Relaxed structures: CoSi2 on Cd2SeTe(001)

The contact is strained to fit the semiconductor's face, in one or more orientations, and the learned potential PET-MAD chose the terminations. DFT then relaxed each cell, with the semiconductor's middle held.

A periodic cell with two interfaces (Cd25Co25Se14Si50Te9), relaxed in r2SCAN:
123
Lattice="4.5002 4.5008 0 -9.0005 4.5008 0 -5.5516 0.1302 40.2626" pbc="T T T"
Te -4.5 2.25 0.846
Te 0 2.25 0.846
Te -4.5 6.751 0.846
Cd -9 4.501 2.538
Cd -4.5 4.501 2.538
Cd 0 4.501 2.538
Se -6.75 4.501 4.008
Se -2.25 4.501 4.008
Se 2.25 4.501 4.008
Cd -2.25 2.25 5.478
Cd -6.75 6.751 5.478
Cd -2.25 6.751 5.478
Te -0.026 2.161 7.173
Te -4.48 2.266 7.201
Te -4.495 6.845 7.166
Cd -0.047 4.433 8.781
Cd -4.459 4.584 8.806
Cd -8.941 4.523 9.024
Se 2.183 3.988 10.209
Se -2.223 4.979 10.309
Se -6.616 4.535 10.379
Cd -6.415 6.572 12.148
Cd -6.343 2.58 12.151
Cd -2.962 3.528 12.295
Cd 1.042 5.098 12.29
Se -0.454 1.745 12.496
Si -4.445 2.258 14.206
Si -3.578 5.825 14.248
Si -0.828 3.206 14.287
Si -7.151 4.888 14.325
Si -6.265 8.525 14.315
Co -6.556 2.835 14.797
Co -9.226 5.534 14.833
Co -5.671 6.439 14.751
Co -2.932 3.791 14.895
Co 0.692 4.696 14.892
Si -2.306 1.709 15.722
Si -8.65 3.445 15.667
Si -5.026 4.357 15.685
Si -1.402 5.301 15.714
Si -7.741 7.087 15.712
Si -5.664 6.449 17.145
Si -6.557 2.854 17.158
Si -2.951 3.769 17.193
Si 0.659 4.675 17.191
Si -9.254 5.553 17.168
Co -8.639 3.464 17.93
Co -5.037 4.378 17.948
Co -2.317 1.689 17.979
Co -1.416 5.287 17.969
Co -7.728 7.071 17.955
Si -7.117 4.984 18.744
Si -3.505 5.889 18.743
Si -6.205 8.586 18.744
Si -4.4 2.304 18.752
Si -0.793 3.202 18.758
Si -8.653 3.473 20.25
Si -2.346 1.677 20.274
Si -5.05 4.386 20.258
Si -1.439 5.282 20.271
Si -7.753 7.066 20.253
Co -4.413 2.314 21.048
Co -10.731 4.083 21.036
Co -7.129 4.985 21.038
Co -3.512 5.904 21.039
Co -0.82 3.194 21.056
Si -2.894 3.826 21.847
Si 0.698 4.725 21.822
Si -9.201 5.605 21.812
Si -5.593 6.505 21.81
Si -6.49 2.92 21.856
Si -4.438 2.318 23.343
Si -10.753 4.086 23.329
Si -7.146 4.995 23.339
Si -3.524 5.906 23.341
Si -0.848 3.194 23.352
Co 0.662 4.725 24.115
Co -9.239 5.598 24.112
Co -5.596 6.5 24.106
Co -6.509 2.923 24.166
Co -2.911 3.832 24.161
Si -7.691 7.119 24.848
Si -2.31 1.732 24.92
Si -8.592 3.525 24.926
Si -4.979 4.434 24.953
Si -1.394 5.345 24.955
Si -3.824 0.217 26.371
Si -6.515 2.93 26.431
Si -2.897 3.816 26.433
Si -9.26 5.598 26.358
Si -5.609 6.512 26.368
Co -7.717 7.101 27.105
Co -2.353 1.7 27.24
Co -8.604 3.53 27.283
Co -4.983 4.451 27.33
Co -1.391 5.333 27.327
Si -4.421 2.361 27.843
Si -0.73 3.213 27.817
Si -10.752 4.068 27.758
Si -7.089 5.086 27.786
Si -3.468 5.975 27.862
Se -10.751 6.565 29.56
Cd -9.023 4.376 29.797
Cd -5.222 4.555 29.949
Cd -1.114 4.983 30.01
Se -12.42 4.595 31.514
Se -7.346 4.608 31.721
Se -3.227 4.672 31.677
Cd -3.303 2.255 33.041
Cd -7.804 2.364 33.143
Cd -7.831 6.978 33.054
Te -5.552 2.381 34.785
Te -10.052 6.881 34.785
Te -5.552 6.881 34.785
Cd -10.052 4.631 36.476
Cd -5.552 4.631 36.476
Cd -1.051 4.631 36.476
Se -12.302 4.631 37.946
Se -7.802 4.631 37.946
Se -3.301 4.631 37.946
Cd -7.802 2.381 39.416
Cd -3.302 2.381 39.416
Cd -7.802 6.881 39.416
